Relaxed surfaces of Ta3C2 (Immm)

Miller indices refer to the conventional cell with roughly a = 3.1 Å, b = 9.3 Å, c = 4.4 Å. A slab's termination, or an adsorbate's site, needn't be the most stable one. Unless it was free, the lattice is the bulk crystal's, which may come from another functional.

A (001) slab (12 C and 18 Ta atoms), relaxed in r2SCAN:
30
Lattice="3.0929 0 0 0 9.2979 0 0 0 26.0753" pbc="T T F"
C 0 3.053 7.307
C 0 6.245 7.307
Ta 1.546 1.657 7.588
Ta 1.546 4.649 7.553
Ta 1.546 7.641 7.588
C 1.546 1.587 9.695
Ta 0 3.098 9.714
Ta 0 6.2 9.714
C 1.546 7.711 9.695
Ta 0 0 9.752
Ta 1.546 1.614 11.911
C 0 3.089 11.932
C 0 6.209 11.932
Ta 1.546 7.684 11.911
Ta 1.546 4.649 11.956
Ta 0 0 14.12
C 1.546 1.56 14.144
C 1.546 7.738 14.144
Ta 0 3.035 14.165
Ta 0 6.263 14.165
Ta 1.546 4.649 16.323
Ta 1.546 1.551 16.361
C 0 3.062 16.38
C 0 6.236 16.38
Ta 1.546 7.747 16.361
Ta 0 0 18.522
Ta 0 2.992 18.488
Ta 0 6.306 18.488
C 1.546 1.596 18.769
C 1.546 7.702 18.769

A (011) slab (8 C and 12 Ta atoms), relaxed in r2SCAN:
20
Lattice="3.0929 0 0 1.5465 5.1583 0 0 0 29.621" pbc="T T F"
Ta 3.093 3.819 7.651
C 1.547 2.418 7.938
Ta 3.093 1.088 8.736
C 3.093 4.782 9.478
Ta 1.547 3.416 10.12
Ta 1.547 0.491 11.476
C 1.547 4.319 12.125
Ta 3.093 2.892 12.794
C 1.547 1.484 13.482
Ta 3.093 0.154 14.118
Ta 1.547 2.435 15.503
C 3.093 1.105 16.139
Ta 3.093 4.855 16.827
C 1.546 3.429 17.496
Ta 3.092 2.098 18.145
Ta 1.546 4.332 19.501
C 3.093 2.966 20.143
Ta 1.547 1.502 20.885
C 3.093 0.171 21.683
Ta 3.093 3.929 21.97

A (130) slab (12 C and 18 Ta atoms), relaxed in r2SCAN:
30
Lattice="4.4701 0 0 -2.2351 6.5678 0 0 0 25.9293" pbc="T T F"
C 2.235 6.455 7.319
C 2.235 2.151 7.351
Ta 2.235 0.062 7.556
Ta 0 2.047 7.628
Ta 2.235 4.287 7.662
Ta 0 0.016 9.62
Ta 2.235 2.158 9.729
Ta 0 4.395 9.716
C 2.235 4.381 9.709
C 0 6.536 9.662
Ta 2.235 4.358 11.815
Ta 0 2.24 11.915
C 2.235 2.2 11.892
C 0 4.371 11.867
Ta 0 6.564 11.873
Ta 2.235 2.143 14.014
C 0 2.183 14.037
Ta 0 0.025 14.114
C 2.235 0.012 14.062
Ta 0 4.387 14.057
C 0 0.002 16.22
Ta 0 2.225 16.2
Ta 0 6.556 16.213
C 0 4.415 16.268
Ta 2.235 4.367 16.309
Ta 0 0.096 18.267
Ta 2.235 2.336 18.301
Ta 0 4.321 18.373
C 0 2.233 18.579
C 2.235 4.496 18.61
